Relaxed structures: RbYCdN2

Biaxial strain was applied to RbYCdN2 in the (100) plane. Positive strain is tensile. Indices refer to the conventional cell of the ordered crystal (P222). On the tetragonal axes of the simpler crystal in which Y and Cd aren't told apart, (100) is of the type {110}. The atoms and the rest of the lattice relaxed, so that the only stress is the imposed one.

RbYCdN2 (P222), -2.4% biaxial strain in the (100) plane, relaxed in PBEsol (VASP):
{"group": "P222", "cell": {"a": 5.917, "b": 5.973, "c": 6.52}, "sites": [["Cd", "1b", 0.5, 0, 0], ["Cd", "1e", 0.5, 0.5, 0], ["N", "4u", 0.2355, 0.2501, 0.8559], ["Rb", "1d", 0, 0, 0.5], ["Rb", "1h", 0.5, 0.5, 0.5], ["Y", "1a", 0, 0, 0], ["Y", "1c", 0, 0.5, 0]]}

RbYCdN2 (P222), -1.2% biaxial strain in the (100) plane, relaxed in PBEsol (VASP):
{"group": "P222", "cell": {"a": 5.905, "b": 6.046, "c": 6.6}, "sites": [["Cd", "1b", 0.5, 0, 0], ["Cd", "1e", 0.5, 0.5, 0], ["N", "4u", 0.2352, 0.25, 0.8595], ["Rb", "1d", 0, 0, 0.5], ["Rb", "1h", 0.5, 0.5, 0.5], ["Y", "1a", 0, 0, 0], ["Y", "1c", 0, 0.5, 0]]}

RbYCdN2 (P222), +1.2% biaxial strain in the (100) plane, relaxed in PBEsol (VASP):
{"group": "P222", "cell": {"a": 5.886, "b": 6.193, "c": 6.761}, "sites": [["Cd", "1b", 0.5, 0, 0], ["Cd", "1e", 0.5, 0.5, 0], ["N", "4u", 0.2347, 0.2499, 0.8667], ["Rb", "1d", 0, 0, 0.5], ["Rb", "1h", 0.5, 0.5, 0.5], ["Y", "1a", 0, 0, 0], ["Y", "1c", 0, 0.5, 0]]}

RbYCdN2 (P222), +2.4% biaxial strain in the (100) plane, relaxed in PBEsol (VASP):
{"group": "P222", "cell": {"a": 5.879, "b": 6.266, "c": 6.841}, "sites": [["Cd", "1b", 0.5, 0, 0], ["Cd", "1e", 0.5, 0.5, 0], ["N", "4u", 0.2345, 0.2498, 0.8703], ["Rb", "1d", 0, 0, 0.5], ["Rb", "1h", 0.5, 0.5, 0.5], ["Y", "1a", 0, 0, 0], ["Y", "1c", 0, 0.5, 0]]}

RbYCdN2 (P222), +2.4% biaxial strain in the (100) plane, other dimensions held, relaxed in PBEsol (VASP):
{"group": "P222", "cell": {"a": 5.895, "b": 6.266, "c": 6.841}, "sites": [["Cd", "1b", 0.5, 0, 0], ["Cd", "1e", 0.5, 0.5, 0], ["N", "4u", 0.2344, 0.2498, 0.8708], ["Rb", "1d", 0, 0, 0.5], ["Rb", "1h", 0.5, 0.5, 0.5], ["Y", "1a", 0, 0, 0], ["Y", "1c", 0, 0.5, 0]]}
